Relaxed structures: amorphous Ge30Sb11S59

A learned potential made each cell by melting and quenching, and DFT then relaxed it at 0 K.

A cell of the glass, with its volume free (Ge29S57Sb10), relaxed in r2SCAN+rVV10:
96
Lattice="13.7043 0 0 0 13.7043 0 0 0 13.7043" pbc="T T T"
S 2.093 0.932 0.226
Ge 4.693 1.265 0.256
Ge 9.782 11.462 0.59
S 7.567 11.174 0.699
S 6.979 4.95 0.853
Ge 9.399 8.008 0.94
S 10.645 6.124 0.978
S 2.184 9.142 1.236
S 10.906 9.669 1.301
Sb 0.415 3.956 1.506
S 0.353 6.346 1.702
S 4.457 11.979 1.717
Ge 7.594 2.883 1.805
S 10.396 13.245 1.791
Sb 2.073 11.39 2.126
Ge 9.868 4.167 2.275
S 7.781 8.186 2.452
Sb 3.51 6.351 2.617
S 2.76 3.896 2.743
Ge 7.245 6.024 2.77
Ge 12.063 6.434 3.073
S 7.229 13.146 3.344
S 11.867 4.077 3.364
S 4.165 1.111 3.684
Ge 5.061 12.738 3.707
Ge 10.651 12.692 3.928
S 8.849 5.191 4.047
S 5.461 5.765 4.076
S 5.126 9.145 4.147
S 12.844 12.574 4.301
S 9.695 10.767 4.504
S 2.152 10.948 4.63
Sb 1.866 7.329 4.813
Ge 1.96 3.587 4.894
S 9.954 0.836 5.014
S 0.864 1.63 5.095
Ge 4.296 10.961 5.232
Ge 7.832 0.248 5.306
S 0.648 5.265 5.443
Ge 4.697 1.734 5.723
S 6.857 2.105 6.07
Sb 6.32 8.244 6.111
S 3.725 3.692 6.221
S 12.866 9.532 6.253
Ge 12.798 11.735 6.378
S 11.371 6.752 6.646
Ge 9.41 11.209 6.671
Ge 1.65 0.749 7.012
Sb 3.817 7.037 6.974
S 7.576 12.467 6.996
S 3.855 0.228 7.141
S 8.21 5.117 7.463
S 0.875 12.43 7.546
S 11.063 12.373 7.619
Sb 5.114 10.442 7.741
S 9.173 9.331 7.762
Ge 11.451 8.669 7.863
Ge 10.297 5.516 8.141
S 3.123 9.037 8.166
S 1.244 2.215 8.674
S 5.386 3.691 8.847
S 11.465 3.769 8.793
Ge 7.109 4.984 9.398
S 0.29 6.22 9.39
Sb 3.912 5.583 9.577
S 5.989 6.865 9.943
S 10.196 6.731 10.003
S 0.655 9.872 9.96
S 7.054 0.977 10.136
S 12.391 0.055 10.168
Ge 0.759 0.845 10.371
Sb 11.977 9.7 10.441
Ge 4.587 1.094 10.507
Sb 12.104 5.281 10.723
S 2.187 12.906 10.658
Ge 0.814 7.834 10.863
S 6.651 10.672 10.911
S 8.279 4.291 11.17
Ge 7.083 2.519 11.759
S 2.708 7.404 11.872
Ge 7.208 12.799 12.005
S 12.617 7.95 12.093
S 4.903 2.994 12.176
S 10.157 12.306 12.239
Ge 12.145 13.336 12.347
S 4.874 13.267 12.382
Ge 0.712 2.029 12.526
S 8.722 8.217 12.539
S 1.153 4.177 12.793
Ge 6.97 9.607 12.795
Ge 3.355 9.527 12.867
Ge 2.007 12.369 12.948
S 13.435 11.81 13.207
S 12.321 1.661 13.325
S 7.976 1.602 13.558
S 5.307 8.476 13.663

A cell of the glass, with its volume free (Ge30S59Sb12), relaxed in r2SCAN+rVV10:
101
Lattice="13.8736 0 0 0 13.8736 0 0 0 13.8736" pbc="T T T"
S 0.693 4.972 0.07
S 6.887 5.237 0.092
Sb 10.008 9.97 0.281
Ge 10.806 0.267 0.395
S 6.276 0.973 0.375
S 4.025 12.043 0.407
Ge 4.65 2.577 0.543
S 2.559 1.615 0.569
Ge 6.973 7.492 0.596
S 11.97 8.52 0.8
Ge 1.676 6.777 0.958
Ge 11.504 4.836 1.273
S 3.803 6.112 1.404
S 11.631 12.307 1.37
Ge 5.427 13.24 1.693
Sb 0.02 9.704 1.909
S 9.714 1.239 2.026
S 6.97 11.979 2.64
S 12.924 3.734 2.678
S 0.644 7.48 2.776
S 9.905 5.133 2.912
Ge 4.952 2.47 3.004
Ge 6.718 7.814 3.079
S 4.313 0.322 3.432
Sb 10.639 13.263 3.474
Ge 4.159 5.585 3.587
S 6.407 5.575 3.605
S 3.633 10.265 3.628
S 8.663 8.561 3.711
S 12.271 10.092 3.725
S 12.83 0.373 3.812
S 3.345 3.612 4.126
Sb 7.384 2.934 4.15
Ge 11.411 4.175 4.226
Ge 4.932 8.725 4.659
S 1.162 12.463 4.875
Ge 6.157 12.56 4.853
S 7.795 0.58 5.106
S 3.474 7.029 5.054
Ge 13.404 10.998 5.446
S 10.57 2.545 5.522
Ge 9.113 6.968 5.497
Ge 10.05 10.592 5.463
Ge 2.499 10.79 5.491
S 0.564 2.77 5.62
S 12.168 5.733 5.649
Sb 12.572 1.167 6.125
S 0.896 9.361 6.146
S 6.423 3.429 6.385
S 8.091 11.604 6.366
Ge 13.638 4.492 6.756
S 10.31 8.661 6.78
S 11.82 11.766 6.76
S 7.197 7.042 6.937
Sb 3.541 1.335 7.083
Ge 5.112 9.275 7.11
S 3.904 11.267 7.104
Ge 7.294 1.517 7.161
S 1.399 5.948 7.196
Ge 7.133 10.331 7.958
S 5.659 0.295 8.067
S 1.965 13.794 8.369
S 12.886 3.348 8.538
Sb 8.558 8.177 8.623
Sb 9.372 1.773 8.914
S 3.342 2.98 8.896
S 9.398 4.406 9.028
Ge 0.535 6.726 9.082
S 12.146 6.873 9.059
Ge 4.045 8.042 9.163
S 9.207 12.591 9.348
Ge 11.553 4.793 9.581
S 0.969 8.801 9.71
Sb 6.757 11.944 10.047
Ge 2.466 1.285 10.054
S 6.191 7.277 10.183
S 12.239 13.567 10.379
S 4.291 10.102 10.465
S 1.353 5.289 10.555
S 6.233 3.836 10.797
Sb 7.503 1.659 11.2
S 0.774 2.114 11.228
Ge 10.443 12.499 11.189
S 4.028 0.334 11.359
Ge 5.918 9.038 11.518
Sb 8.233 5.084 11.621
S 7.771 10.243 11.554
S 11.806 4.652 11.803
Sb 13.74 8.582 11.975
S 11.129 10.54 11.966
Ge 13.552 0.377 12.052
Ge 13.711 5.864 12.074
S 9.106 2.966 12.518
S 0.98 12.589 12.775
S 9.243 13.521 12.776
Ge 4.821 4.692 12.873
Ge 2.907 13.681 13.237
S 1.943 8.428 13.348
S 8.994 7.721 13.534
S 12.481 1.553 13.62
S 5.279 8.634 13.593

A cell of the glass, with its volume free (Ge29S57Sb10), relaxed in r2SCAN+rVV10:
96
Lattice="13.6579 0 0 0 13.6579 0 0 0 13.6579" pbc="T T T"
S 12.394 3.637 0.379
S 1.261 9.714 0.415
S 1.841 1.334 0.686
Ge 4.725 4.904 0.992
S 2.302 5.075 0.995
Ge 12.819 10.178 1.06
Ge 0.102 6.699 1.584
S 12.505 12.291 1.702
S 4.773 13.204 1.721
Ge 3.497 1.283 2.171
Ge 2.237 9.513 2.444
S 7.793 1.427 2.531
Ge 5.136 7.437 2.458
S 12.075 8.584 2.456
S 4.412 9.717 2.472
Sb 11.319 3.796 2.592
S 7.668 4.741 2.619
S 4.568 3.19 2.698
S 12.405 1.671 3.129
S 7.247 8.154 3.217
S 7.554 11.556 3.188
Ge 6.453 13.47 3.2
S 1.684 7.479 3.256
S 13.057 5.364 3.538
Sb 1.404 3.586 3.798
S 1.12 10.824 3.9
Ge 6.886 3.008 3.961
S 2.393 0.883 4.085
Ge 7.835 6.277 4.236
Sb 13.419 8.892 4.593
S 10.061 6.432 4.656
Ge 10.402 12.646 4.739
Ge 4.567 6.656 4.991
S 11.053 10.31 5.048
Ge 12.055 1.761 5.336
S 5.829 0.202 5.352
Sb 7.075 10.629 5.387
Ge 3.987 1.779 5.586
S 10.084 2.825 5.622
S 0.206 2.949 6.042
Sb 3.099 4.567 6.025
S 6.536 5.862 5.989
Ge 10.718 4.919 6.234
S 12.101 13.439 6.223
S 3.869 8.492 6.333
Ge 4.674 11.843 6.324
S 1.11 6.249 6.467
S 8.793 12.162 6.67
Ge 10.096 10.369 7.068
S 2.804 0.623 7.195
S 8.6 8.693 7.214
Ge 13.073 4.811 7.465
S 11.902 7.44 7.576
Ge 2.24 7.882 7.654
S 0.855 9.667 7.683
S 9.27 5.148 7.981
S 5.799 2.116 8.174
Ge 9.798 7.247 8.38
S 5.809 12.139 8.397
S 11.452 10.829 8.807
Ge 3.732 1.641 8.915
Ge 12.751 9.025 8.878
S 13.512 1.841 9.402
S 2.854 3.649 9.38
S 10.136 0.538 9.621
S 2.875 7.058 9.606
S 6.166 8.851 9.845
Sb 7.328 2.865 9.946
Ge 0.608 3.957 9.92
Ge 4.445 12.12 10.132
S 2.851 10.536 10.174
S 9.568 7.974 10.444
S 8.678 11.335 10.516
Ge 4.072 8.713 10.595
S 3.393 0.371 10.696
S 11.376 4.867 10.83
S 13.262 8.098 10.857
Sb 5.426 4.832 11.011
Sb 11.819 1.547 11.119
Ge 8.782 13.444 11.229
Ge 11.338 7.043 11.378
Ge 6.948 10.245 11.461
S 6.983 1.062 11.581
S 13.008 13.177 11.81
S 5.457 11.735 12.102
S 7.236 5.758 12.328
S 4.093 7.898 12.651
S 4.549 3.166 12.751
Sb 2.071 3.338 12.94
Sb 10.29 4.484 13.008
S 11.369 10.205 13.019
S 7.689 9.239 13.256
Ge 11.555 12.421 13.306
S 9.676 13.616 13.325
S 10.757 6.874 13.522
Ge 6.202 7.508 13.574

A cell of the glass, with its volume free (Ge31S61Sb12), relaxed in r2SCAN+rVV10:
104
Lattice="13.9356 0 0 0 13.9356 0 0 0 13.9356" pbc="T T T"
S 1.246 3.662 0.372
Sb 11.423 2.199 0.485
Ge 0.52 5.806 0.529
S 13.346 9.361 0.464
Ge 8.471 10.099 0.469
S 6.168 3.409 0.581
S 8.733 5.937 0.588
Ge 8.348 3.731 0.781
Ge 5.971 1.061 0.979
S 3.071 8.829 1.153
S 10.507 0.009 1.284
Sb 6.344 6.824 1.288
S 12.447 5.796 1.629
S 1.283 0.563 1.775
S 3.986 12.092 1.956
Ge 1.748 7.287 2.14
Ge 8.486 0.866 2.265
Ge 1.066 2.694 2.378
S 6.435 9.066 2.397
S 9.225 3.06 2.695
S 4.573 1.66 2.788
Ge 2.816 10.369 2.765
Ge 3.148 0.001 2.898
Sb 13.418 8.813 2.862
S 3.386 5.881 2.991
S 0.721 10.913 3.234
S 12.967 2.65 3.372
S 11.32 11.313 3.366
S 6.955 5.95 3.63
Ge 11.258 13.694 3.635
Ge 12.753 4.865 3.672
Ge 2.249 4.208 3.963
S 9.564 8.511 3.978
Ge 7.397 8.034 4.146
S 8.97 13.855 4.248
S 6.516 11.872 4.432
S 10.915 5.592 4.65
S 3.412 9.537 4.791
S 0.578 5.45 4.899
Sb 9.681 10.742 5.016
S 2.432 13.66 5.015
Ge 5.309 10.376 5.56
S 3.432 3.513 5.774
S 5.819 1.128 5.933
S 10.825 2.569 5.867
Ge 3.617 1.249 6.08
S 6.625 8.668 6.174
S 13.107 8.165 6.303
Ge 6.46 12.97 6.422
Ge 11.611 6.514 6.597
S 11.981 13.034 6.568
S 0.19 2.008 6.837
Ge 11.341 9.522 6.913
Ge 12.024 1.305 7.128
Sb 8.587 2.674 7.082
S 8.509 5.102 7.153
Sb 3.317 6.732 7.254
S 9.949 7.778 7.449
S 4.967 11.629 7.402
S 8.415 13.184 7.44
S 12.071 5.122 8.246
S 3.227 0.764 8.272
S 1.626 5.486 8.52
S 5.237 5.889 8.541
Ge 1.032 1.081 8.646
S 3.413 8.835 8.656
Ge 12.118 12.421 8.691
S 6.273 2.481 8.947
Ge 9.879 5.389 9.003
S 11.761 10.287 9.045
Ge 4.118 3.422 9.051
Sb 0.988 9.058 9.425
Ge 11.381 1.548 9.487
S 9.55 2.825 9.461
S 0.191 13.107 9.514
Ge 8.02 13.579 9.76
S 10.642 13.422 10.1
S 7.49 11.383 10.265
S 1.09 2.499 10.388
Ge 1.536 6.639 10.443
Sb 5.174 7.596 10.382
Sb 3.037 11.903 10.844
Ge 12.983 2.254 11.228
Sb 6.572 2.97 11.338
Ge 8.538 8.62 11.27
S 6.835 5.521 11.381
S 5.445 13.887 11.359
S 4.111 3.126 11.468
S 12.357 7.613 11.499
S 1.313 10.221 11.504
S 12.21 4.262 11.829
Sb 9.237 5.949 11.824
S 3.359 6.702 11.758
Ge 13.733 5.933 12.06
Ge 6.296 11.915 12.077
S 4.548 10.54 12.244
S 10.143 10.046 12.335
S 2.18 13.424 12.539
S 12.736 0.779 12.84
Ge 3.939 0.899 12.912
S 9.324 2.501 13.106
S 7.057 8.663 13.14
Sb 11.277 8.294 13.629
S 7.469 12.159 13.927

A cell of the glass, with its volume free (Ge29S57Sb10), relaxed in r2SCAN+rVV10:
96
Lattice="13.6327 0 0 0 13.6327 0 0 0 13.6327" pbc="T T T"
Ge 1.119 9.681 0.423
Ge 7.129 10.846 0.477
S 6.625 0.717 0.561
Sb 3.984 12.472 0.561
S 1.223 7.421 0.726
S 12.794 10.482 1.073
S 3.854 2.244 1.513
S 2.855 10.46 1.569
S 8.964 6.067 1.651
Sb 6.188 2.799 1.795
S 0.617 3.268 1.771
Sb 11.352 5.56 1.787
Sb 7.694 12.894 2.189
Sb 4.489 7.622 2.317
Ge 6.172 9.698 2.404
Sb 2.751 4.205 2.547
S 0.224 13.415 3.08
S 12.057 7.426 3.218
Ge 13.364 11.162 3.155
S 5.633 11.8 3.259
S 6.064 6.119 3.544
Ge 8.087 7.027 3.481
S 8.024 9.256 3.586
S 11.531 4.246 4.057
S 11.272 11.1 4.096
Ge 2.871 8.257 4.4
S 10.812 0.796 4.55
S 3.605 3.244 4.735
Ge 1.514 10.426 4.824
S 1.738 6.328 4.94
Ge 13.005 0.422 5.036
Ge 11.229 6.335 4.972
S 8.177 3.136 5.127
S 5.852 0.627 5.317
S 9.068 6.625 5.436
Ge 3.326 0.279 5.517
Ge 10.342 2.746 5.451
S 0.431 2.273 5.714
Sb 6.413 11.827 6.031
Ge 3.086 4.928 6.094
S 13.614 9.198 6.069
Ge 12.145 10.84 6.109
S 3.963 11.489 6.051
Ge 4.319 8.039 6.412
Ge 7.195 1.859 6.704
S 4.924 5.938 6.833
S 13.252 12.691 6.777
S 12.173 6.423 6.9
S 6.262 9.014 7.105
S 11.127 3.053 7.441
S 10.343 10.559 7.401
S 8.58 0.255 7.476
S 3.074 0.7 7.83
Ge 1.402 2.179 7.782
Ge 10.386 5.295 7.939
S 2.045 4.312 7.964
S 6.2 3.126 8.151
Ge 2.78 11.23 8.186
S 3.07 8.635 8.289
S 13.123 8.699 9.06
Ge 5.119 9.243 9.118
Ge 11.12 9.639 9.262
S 4.702 11.368 9.525
Ge 5.721 1.283 9.574
S 9.521 8.126 9.646
Ge 8.798 0.183 9.725
S 0.163 2.143 9.65
S 10.989 0.576 9.893
S 11.869 5.217 9.899
S 8.142 11.722 10.194
S 5.093 5.627 10.265
Sb 9.899 3.481 10.681
S 1.317 6.57 10.784
S 7.717 1.613 11.002
Ge 10.615 6.716 10.997
S 11.564 10.939 11.011
S 4.283 2.288 11.133
Sb 6.075 7.672 11.194
Ge 13.597 8.296 11.186
Sb 1.457 1.355 11.665
S 9.02 5.508 11.913
S 1.166 10.052 11.857
Ge 9.567 11.323 11.87
Ge 4.932 4.199 11.973
Ge 11.374 0.636 12.127
S 11.869 7.728 12.537
Ge 2.526 6.874 12.602
S 4.145 8.392 12.551
S 5.585 11.435 12.635
S 13.34 13.493 12.638
S 11.065 2.763 12.751
Ge 0.626 3.788 13.041
S 8.783 9.662 13.116
S 3.01 4.757 13.177
S 9.863 13.045 13.255
S 6.55 4.34 13.469
